Relaxed structures: La3Ni2N3P2

One point defect at a time was put into La3Ni2N3P2: N vacancy (next to 6 La); N vacancy (next to 1 P); N interstitial. The perfect cell has 50 atoms. Its lattice was held, and the atoms relaxed.

A neutral N vacancy (next to 6 La) in La3Ni2N3P2 (I4/mmm), 50-atom cell, spin-polarized, relaxed in r2SCAN:
{"group": "I4/m", "cell": {"a": 8.505, "c": 21.4}, "sites": [["La", "2b", 0, 0, 0.5], ["La", "4e", 0, 0, 0.1319], ["La", "8h", 0.1073, 0.3161, 0], ["La", "16i", 0.1005, 0.3006, 0.3742], ["N", "4e", 0, 0, 0.3852], ["N", "8h", 0.0896, 0.3047, 0.5], ["N", "16i", 0.0999, 0.2981, 0.1148], ["Ni", "4d", 0, 0.5, 0.25], ["Ni", "16i", 0.0993, 0.8003, 0.2502], ["P", "4e", 0, 0, 0.3052], ["P", "16i", 0.1006, 0.3006, 0.1952]]}

A neutral N vacancy (next to 6 La) in La3Ni2N3P2 (I4/mmm), 50-atom cell, spin-polarized, relaxed in PBEsol:
{"group": "I4/m", "cell": {"a": 8.423, "c": 21.278}, "sites": [["La", "2b", 0, 0, 0.5], ["La", "4e", 0, 0, 0.1312], ["La", "8h", 0.1068, 0.3149, 0], ["La", "16i", 0.1003, 0.3006, 0.3749], ["N", "4e", 0, 0, 0.3858], ["N", "8h", 0.0901, 0.305, 0.5], ["N", "16i", 0.0998, 0.2978, 0.1142], ["Ni", "4d", 0, 0.5, 0.25], ["Ni", "16i", 0.0994, 0.8003, 0.2502], ["P", "4e", 0, 0, 0.3057], ["P", "16i", 0.1006, 0.3005, 0.1947]]}

A neutral N vacancy (next to 6 La) in La3Ni2N3P2 (I4/mmm), 50-atom cell, spin-polarized, relaxed in r2SCAN+rVV10:
{"group": "I4/m", "cell": {"a": 8.477, "c": 21.356}, "sites": [["La", "2b", 0, 0, 0.5], ["La", "4e", 0, 0, 0.1316], ["La", "8h", 0.1072, 0.3153, 0], ["La", "16i", 0.1005, 0.3006, 0.3744], ["N", "4e", 0, 0, 0.3853], ["N", "8h", 0.0904, 0.3046, 0.5], ["N", "16i", 0.0999, 0.2981, 0.1146], ["Ni", "4d", 0, 0.5, 0.25], ["Ni", "16i", 0.0993, 0.8003, 0.2501], ["P", "4e", 0, 0, 0.3052], ["P", "16i", 0.1006, 0.3006, 0.1952]]}

A neutral N vacancy (next to 1 P) in La3Ni2N3P2 (I4/mmm), 50-atom cell, relaxed in r2SCAN:
{"group": "I4", "cell": {"a": 8.505, "c": 21.4}, "sites": [["La", "2a", 0, 0, 0.2243], ["La", "2a", 0, 0, 0.5958], ["La", "2a", 0, 0, 0.9761], ["La", "8c", 0.1001, 0.3007, 0.4752], ["La", "8c", 0.1027, 0.3064, 0.7247], ["La", "8c", 0.1029, 0.2996, 0.1003], ["N", "2a", 0, 0, 0.1002], ["N", "2a", 0, 0, 0.4851], ["N", "8c", 0.099, 0.2942, 0.6022], ["N", "8c", 0.0998, 0.3004, 0.9848], ["N", "8c", 0.1004, 0.2998, 0.2155], ["Ni", "4b", 0, 0.5, 0.35], ["Ni", "8c", 0.0994, 0.8022, 0.8496], ["Ni", "8c", 0.1003, 0.7984, 0.3502], ["P", "2a", 0, 0, 0.4045], ["P", "2a", 0, 0, 0.788], ["P", "8c", 0.0994, 0.2994, 0.9047], ["P", "8c", 0.1007, 0.2995, 0.2956]]}

A neutral N vacancy (next to 1 P) in La3Ni2N3P2 (I4/mmm), 50-atom cell, relaxed in PBEsol:
{"group": "I4", "cell": {"a": 8.423, "c": 21.278}, "sites": [["La", "2a", 0, 0, 0.2238], ["La", "2a", 0, 0, 0.5964], ["La", "2a", 0, 0, 0.9764], ["La", "8c", 0.1002, 0.3007, 0.4758], ["La", "8c", 0.1024, 0.2996, 0.1002], ["La", "8c", 0.1027, 0.3063, 0.7241], ["N", "2a", 0, 0, 0.1002], ["N", "2a", 0, 0, 0.486], ["N", "8c", 0.099, 0.2945, 0.6022], ["N", "8c", 0.0997, 0.3004, 0.9854], ["N", "8c", 0.1002, 0.2999, 0.2148], ["Ni", "4b", 0, 0.5, 0.3499], ["Ni", "8c", 0.0992, 0.8025, 0.8494], ["Ni", "8c", 0.1001, 0.7988, 0.3503], ["P", "2a", 0, 0, 0.4052], ["P", "2a", 0, 0, 0.7876], ["P", "8c", 0.0993, 0.2993, 0.9051], ["P", "8c", 0.101, 0.2996, 0.2951]]}

A neutral N vacancy (next to 1 P) in La3Ni2N3P2 (I4/mmm), 50-atom cell, relaxed in r2SCAN+rVV10:
{"group": "I4", "cell": {"a": 8.477, "c": 21.356}, "sites": [["La", "2a", 0, 0, 0.2242], ["La", "2a", 0, 0, 0.5962], ["La", "2a", 0, 0, 0.9761], ["La", "8c", 0.1001, 0.3007, 0.4754], ["La", "8c", 0.1025, 0.2996, 0.1003], ["La", "8c", 0.1026, 0.3063, 0.7246], ["N", "2a", 0, 0, 0.1002], ["N", "2a", 0, 0, 0.4854], ["N", "8c", 0.0989, 0.2946, 0.6021], ["N", "8c", 0.0997, 0.3003, 0.9849], ["N", "8c", 0.1004, 0.2998, 0.2154], ["Ni", "4b", 0, 0.5, 0.35], ["Ni", "8c", 0.0993, 0.8023, 0.8495], ["Ni", "8c", 0.1003, 0.7985, 0.3503], ["P", "2a", 0, 0, 0.4047], ["P", "2a", 0, 0, 0.7878], ["P", "8c", 0.0994, 0.2994, 0.9047], ["P", "8c", 0.1008, 0.2995, 0.2956]]}

A neutral N interstitial in La3Ni2N3P2 (I4/mmm), 50-atom cell, relaxed in r2SCAN:
{"group": "C2/m", "cell": {"a": 12.028, "b": 21.4, "c": 8.505, "beta": 135.0}, "sites": [["La", "2b", 0, 0.5, 0], ["La", "4g", 0, 0.1193, 0], ["La", "4i", 0.1017, 0, 0.3997], ["La", "4i", 0.1772, 0.5, 0.7879], ["La", "8j", 0.1026, 0.3753, 0.4018], ["La", "8j", 0.2006, 0.1228, 0.7996], ["N", "4g", 0, 0.384, 0], ["N", "4i", 0.0737, 0, 0.049], ["N", "4i", 0.103, 0.5, 0.3934], ["N", "4i", 0.2044, 0, 0.7902], ["N", "8j", 0.099, 0.1149, 0.3989], ["N", "8j", 0.1947, 0.3835, 0.7964], ["Ni", "4h", 0, 0.249, 0.5], ["Ni", "8j", 0.0999, 0.2495, 0.9006], ["Ni", "8j", 0.2006, 0.2499, 0.3006], ["P", "4g", 0, 0.3044, 0], ["P", "8j", 0.099, 0.1948, 0.398], ["P", "8j", 0.1989, 0.3043, 0.7996]]}

A neutral N interstitial in La3Ni2N3P2 (I4/mmm), 50-atom cell, relaxed in PBEsol:
{"group": "C2/m", "cell": {"a": 11.911, "b": 21.278, "c": 8.423, "beta": 135.0}, "sites": [["La", "2b", 0, 0.5, 0], ["La", "4g", 0, 0.1197, 0], ["La", "4i", 0.1009, 0, 0.3997], ["La", "4i", 0.1759, 0.5, 0.787], ["La", "8j", 0.103, 0.3758, 0.402], ["La", "8j", 0.2006, 0.1226, 0.7998], ["N", "4g", 0, 0.3848, 0], ["N", "4i", 0.0735, 0, 0.049], ["N", "4i", 0.1044, 0.5, 0.3944], ["N", "4i", 0.2041, 0, 0.7903], ["N", "8j", 0.0988, 0.1143, 0.399], ["N", "8j", 0.1953, 0.3843, 0.7966], ["Ni", "4h", 0, 0.2492, 0.5], ["Ni", "8j", 0.1, 0.2496, 0.9007], ["Ni", "8j", 0.2005, 0.2499, 0.3005], ["P", "4g", 0, 0.3049, 0], ["P", "8j", 0.0991, 0.1944, 0.3983], ["P", "8j", 0.1989, 0.3048, 0.7995]]}

A neutral N interstitial in La3Ni2N3P2 (I4/mmm), 50-atom cell, relaxed in r2SCAN+rVV10:
{"group": "C2/m", "cell": {"a": 11.988, "b": 21.356, "c": 8.477, "beta": 135.0}, "sites": [["La", "2b", 0, 0.5, 0], ["La", "4g", 0, 0.1194, 0], ["La", "4i", 0.1009, 0, 0.3986], ["La", "4i", 0.1766, 0.5, 0.7875], ["La", "8j", 0.1028, 0.3755, 0.402], ["La", "8j", 0.2005, 0.1228, 0.7997], ["N", "4g", 0, 0.3842, 0], ["N", "4i", 0.0739, 0, 0.0492], ["N", "4i", 0.1038, 0.5, 0.3942], ["N", "4i", 0.2042, 0, 0.7905], ["N", "8j", 0.0989, 0.1148, 0.3989], ["N", "8j", 0.1949, 0.3836, 0.7964], ["Ni", "4h", 0, 0.2491, 0.5], ["Ni", "8j", 0.0999, 0.2495, 0.9007], ["Ni", "8j", 0.2006, 0.25, 0.3006], ["P", "4g", 0, 0.3045, 0], ["P", "8j", 0.099, 0.1948, 0.398], ["P", "8j", 0.199, 0.3044, 0.7996]]}
